Relaxed structures: F-43m HfPdSn(110) on P-62m NaO(10-10)

1 cell of HfPdSn(110) on 1 of NaO(10-10), with [1-10] along [0001]; the film is strained by −1.2% and −3.1% in the plane and +1.9% along its normal. The learned potential PET-MAD placed the film on the substrate, for up to three pairs of terminations. DFT then relaxed up to 6 Å on each side of the interface, with the rest of the substrate held and the rest of the film rigid, and the same atoms of each slab alone.

The interface (10 Hf, 24 Na, 24 O, 10 Pd and 10 Sn atoms), relaxed in r2SCAN+rVV10:
78
Lattice="4.4 0 0 0 6.1055 0 0 0 56" pbc="T T F"
Na 2.2 4.462 6.677
Na 4.399 2.004 6.922
O 0.749 6.067 6.877
O 3.641 6.073 6.892
O 1.435 3.062 8.445
O 2.958 3.068 8.441
Na 2.196 0.82 8.524
Na 4.399 4.878 8.606
Na 4.399 2.133 10.109
O 0.767 0.012 10.325
O 3.633 0.009 10.329
Na 2.2 4.172 10.469
Na 2.2 1.117 11.891
O 0.772 3.053 12.063
O 3.628 3.053 12.063
Na 0 5.189 12.239
O 1.438 0 13.826
O 2.962 0 13.826
Na 0 1.832 13.826
Na 2.2 3.872 13.826
Na 0 5.189 15.412
O 0.772 3.053 15.588
O 3.628 3.053 15.588
Na 2.2 1.117 15.76
Na 2.2 4.17 17.179
O 0.772 0 17.351
O 3.628 0 17.351
Na 0 2.137 17.526
Na 2.2 0.819 19.113
O 1.438 3.053 19.113
O 2.962 3.053 19.113
Na 0 4.885 19.113
Na 0 2.137 20.7
O 0.772 0 20.876
O 3.628 0 20.876
Na 2.2 4.17 21.048
Na 2.227 1.105 22.465
O 0.78 3.033 22.635
O 3.643 3.03 22.69
Na 0.018 5.164 22.813
Na 0.082 1.752 24.377
O 1.507 6.063 24.369
O 3.015 6.081 24.441
Na 2.187 3.83 24.499
Na 0.071 5.16 25.938
O 0.681 2.998 26.064
Na 2.365 1.065 26.453
O 2.844 2.726 27.846
Hf 0.442 2.908 27.988
Pd 2.628 4.701 28.741
Sn 0.437 0.015 28.775
Hf 2.624 0.183 30.916
Pd 0.424 1.712 30.916
Sn 2.613 3.229 30.966
Sn 0.416 0.228 33.202
Hf 0.412 3.252 33.183
Pd 2.613 4.785 33.207
Hf 2.612 0.197 35.469
Pd 0.415 1.734 35.469
Sn 2.615 3.279 35.469
Sn 0.414 0.226 37.738
Hf 0.412 3.25 37.739
Pd 2.615 4.787 37.739
Hf 2.612 0.197 40.008
Pd 0.415 1.734 40.008
Sn 2.615 3.279 40.007
Sn 0.414 0.226 42.277
Hf 0.412 3.25 42.277
Pd 2.615 4.787 42.277
Hf 2.612 0.197 44.547
Pd 0.415 1.734 44.547
Sn 2.615 3.279 44.546
Sn 0.413 0.214 46.81
Pd 2.615 4.781 46.788
Hf 0.415 3.249 46.862
Hf 2.612 0.231 48.975
Pd 0.409 1.766 49.015
Sn 2.608 3.387 49.308

The strained slab of F-43m HfPdSn(110) alone (10 Hf, 10 Pd and 10 Sn atoms), relaxed in r2SCAN+rVV10:
30
Lattice="4.4 0 0 0 6.1055 0 0 0 34.56" pbc="T T F"
Sn 0.443 0.326 6.811
Pd 2.643 4.756 7.147
Hf 0.443 3.264 7.188
Hf 2.643 0.124 9.284
Pd 0.443 1.689 9.341
Sn 2.643 3.198 9.353
Sn 0.443 0.164 11.594
Hf 0.444 3.191 11.606
Pd 2.643 4.719 11.599
Hf 2.642 0.133 13.869
Pd 0.444 1.67 13.869
Sn 2.644 3.214 13.868
Sn 0.444 0.161 16.137
Hf 0.442 3.186 16.138
Pd 2.644 4.723 16.138
Hf 2.642 0.133 18.407
Pd 0.444 1.67 18.407
Sn 2.644 3.214 18.407
Sn 0.444 0.161 20.676
Hf 0.442 3.186 20.677
Pd 2.644 4.723 20.677
Hf 2.642 0.133 22.946
Pd 0.444 1.67 22.946
Sn 2.644 3.214 22.945
Sn 0.443 0.15 25.21
Pd 2.644 4.716 25.187
Hf 0.445 3.184 25.262
Hf 2.642 0.166 27.374
Pd 0.439 1.702 27.414
Sn 2.638 3.322 27.707
